Relaxed crystal structures

InGeTe3 (P-31m), relaxed in r2SCAN:
{"group": "P-31m", "cell": {"a": 7.186, "c": 7.496}, "sites": [["In", "2c", "1/3", "2/3", 0], ["Ge", "2e", 0, 0, 0.1609], ["Te", "6k", 0.3459, 0, 0.2538]]}

InGeTe3 (R-3), relaxed in r2SCAN:
{"group": "R-3", "cell": {"a": 7.186, "c": 22.438}, "sites": [["In", "6c", 0, 0, 0.3334], ["Ge", "6c", 0, 0, 0.0538], ["Te", "18f", 0.3465, 0.0006, 0.0847]]}

LaGeBO5 (P31), relaxed in r2SCAN:
{"group": "P3_1", "cell": {"a": 7.016, "c": 6.866}, "sites": [["La", "3a", 0.0017, 0.412, 0], ["Ge", "3a", 0.4207, 0.006, 0.167], ["B", "3a", 0.0144, 0.8992, 0.9736], ["O", "3a", 0.0137, 0.0571, 0.11], ["O", "3a", 0.1394, 0.6126, 0.6728], ["O", "3a", 0.1549, 0.3479, 0.3452], ["O", "3a", 0.3266, 0.1419, 0.3257], ["O", "3a", 0.5478, 0.3897, 0.6564]]}

CaSnGeO5 (C2/c), relaxed in r2SCAN:
{"group": "C2/c", "cell": {"a": 6.788, "b": 9.097, "c": 7.264, "beta": 113.49}, "sites": [["Ca", "4e", 0, 0.3324, 0.25], ["Sn", "4a", 0, 0, 0], ["Ge", "4e", 0, 0.6807, 0.25], ["O", "4e", 0, 0.085, 0.25], ["O", "8f", 0.1132, 0.2098, 0.6179], ["O", "8f", 0.1796, 0.4417, 0.9232]]}

SrSnGeO5 (C2/c), relaxed in r2SCAN:
{"group": "C2/c", "cell": {"a": 6.917, "b": 9.322, "c": 7.319, "beta": 113.35}, "sites": [["Sr", "4e", 0, 0.3351, 0.25], ["Sn", "4a", 0, 0, 0], ["Ge", "4e", 0, 0.6856, 0.25], ["O", "4e", 0, 0.0766, 0.25], ["O", "8f", 0.1045, 0.2074, 0.6125], ["O", "8f", 0.1844, 0.4317, 0.9203]]}

CaSnGeO5 (P-1), relaxed in r2SCAN:
{"group": "P-1", "cell": {"a": 5.573, "b": 5.748, "c": 7.26, "alpha": 105.16, "beta": 101.76, "gamma": 107.09}, "sites": [["Ca", "2i", 0.6546, 0.3214, 0.2806], ["Sn", "1a", 0, 0, 0], ["Sn", "1b", 0, 0, 0.5], ["Ge", "2i", 0.3141, 0.6767, 0.2447], ["O", "2i", 0.908, 0.0791, 0.2526], ["O", "2i", 0.9271, 0.3334, 0.6303], ["O", "2i", 0.6862, 0.1124, 0.8911], ["O", "2i", 0.7202, 0.6293, 0.9079], ["O", "2i", 0.3945, 0.2448, 0.5603]]}
